Relaxed surfaces of U2Cr2C3 (C2/m)

Miller indices refer to the conventional cell with roughly a = 11.7 Å, b = 3.0 Å, c = 5.2 Å, beta = 117.1°. A slab's termination, or an adsorbate's site, needn't be the most stable one. Unless it was free, the lattice is the bulk crystal's, which may come from another functional.

A (31-1) slab (15 C, 10 Cr and 10 U atoms), relaxed in PBEsol:
35
Lattice="6.0258 0 0 1.5414 5.8302 0 0 0 25.452" pbc="T T F"
Cr 2.705 3.139 8.018
C 4.558 3.43 8.005
C 1.138 1.999 8.052
C 1.933 4.893 8.082
U 4.115 5.814 8.128
U 5.046 0.977 8.154
Cr 6.365 3.73 8.496
Cr 1.979 4.883 10.08
C 5.68 0.81 10.411
U 1.796 1.76 10.444
U 4.263 2.775 10.414
C 6.419 3.728 10.426
C 3.808 5.184 10.401
Cr 5.634 5.493 10.754
Cr 5.713 0.779 12.371
C 1.524 1.072 12.726
C 4.932 2.527 12.733
U 1.055 3.481 12.716
U 3.534 4.493 12.736
C 5.683 5.446 12.719
Cr 3.361 1.365 13.081
Cr 4.982 2.481 14.698
U 1.252 0.383 15.008
C 3.394 1.334 15.041
C 4.196 4.246 15.026
U 6.353 5.199 15.038
C 0.782 2.789 15.051
Cr 2.611 3.091 15.372
Cr 4.25 4.243 16.955
U 4.028 1.166 17.298
U 6.5 2.159 17.324
C 1.91 0.145 17.4
C 2.657 3.081 17.37
C 6.057 4.544 17.447
Cr 1.884 4.835 17.434

A (001) slab (9 C, 6 Cr and 6 U atoms), relaxed in PBEsol:
21
Lattice="2.9865 0 0 1.4932 5.8337 0 0 0 27.8349" pbc="T T F"
Cr 1.493 4.668 7.816
C 2.986 3.451 7.907
U 1.493 1.632 8.189
C 2.986 0.01 9.216
U 2.986 4.228 10.316
C 1.493 2.333 10.417
Cr 2.986 1.115 10.749
Cr 1.493 2.363 12.396
C 2.986 1.154 12.745
U 2.986 5.088 12.834
C 1.493 3.485 13.917
U 2.986 1.883 15.001
C 2.986 5.817 15.09
Cr 1.493 4.607 15.439
Cr 1.493 0.022 17.086
C 1.493 4.637 17.418
U 2.986 2.743 17.519
C 1.493 1.127 18.619
U 1.493 5.338 19.646
C 2.986 3.52 19.928
Cr 1.493 2.303 20.019

A (201) slab (12 C, 8 Cr and 8 U atoms), relaxed in PBEsol:
28
Lattice="2.9865 0 0 1.4932 9.4276 0 0 0 26.1487" pbc="T T F"
Cr 1.493 4.017 7.795
C 2.986 5.215 7.978
U 2.986 1.154 8.642
C 2.986 8.749 8.669
U 1.493 6.855 8.951
C 1.493 2.885 9.395
Cr 2.986 4.13 9.699
Cr 2.986 8.938 10.645
C 2.986 0.73 10.92
U 1.493 6.296 11.496
C 2.986 4.36 11.593
U 1.493 2.437 11.752
C 2.986 7.995 12.374
Cr 1.493 9.227 12.665
Cr 2.986 4.565 13.484
C 1.493 5.798 13.774
U 1.493 1.927 14.397
C 2.986 0.005 14.556
U 2.986 7.496 14.653
C 2.986 3.634 15.228
Cr 1.493 4.854 15.504
Cr 2.986 0.235 16.45
C 1.493 1.479 16.754
U 2.986 6.937 17.198
U 2.986 3.21 17.506
C 1.493 5.043 17.48
C 1.493 8.578 18.171
Cr 1.493 0.348 18.353

A (100) slab (18 C, 12 Cr and 12 U atoms), relaxed in PBEsol:
42
Lattice="5.2391 0 0 0 5.973 0 0 0 31.0644" pbc="T T F"
C 0.515 0.001 8.013
U 1.7 1.696 8.747
U 1.701 4.277 8.747
Cr 4.468 0 9.324
Cr 4.406 2.986 9.457
C 2.599 0 10.177
C 5.226 1.474 10.321
C 5.226 4.499 10.321
C 2.644 2.987 10.41
Cr 3.469 1.448 11.214
Cr 3.469 4.525 11.215
U 0.925 0.001 11.956
U 0.935 2.986 12.024
C 2.622 1.485 12.917
C 2.62 4.487 12.915
U 4.3 2.987 13.886
U 4.3 5.972 13.873
Cr 1.752 1.489 14.609
Cr 1.752 4.484 14.607
C 2.614 -0.001 15.53
C 5.234 1.493 15.536
C 2.611 2.987 15.529
C 5.231 4.48 15.535
Cr 0.854 2.99 16.456
Cr 0.854 5.969 16.457
U 3.545 1.493 17.179
U 3.545 4.481 17.192
C 5.223 2.994 18.148
C 5.225 5.965 18.149
U 1.671 1.494 19.041
U 1.681 4.479 19.108
Cr 4.376 3.031 19.85
Cr 4.376 5.928 19.85
C 5.2 1.493 20.655
C 2.619 3.006 20.743
C 2.619 5.953 20.743
C 0.007 4.48 20.887
Cr 3.439 1.493 21.607
Cr 3.376 4.479 21.741
U 0.905 0.203 22.317
U 0.906 2.784 22.317
C 2.091 4.479 23.052
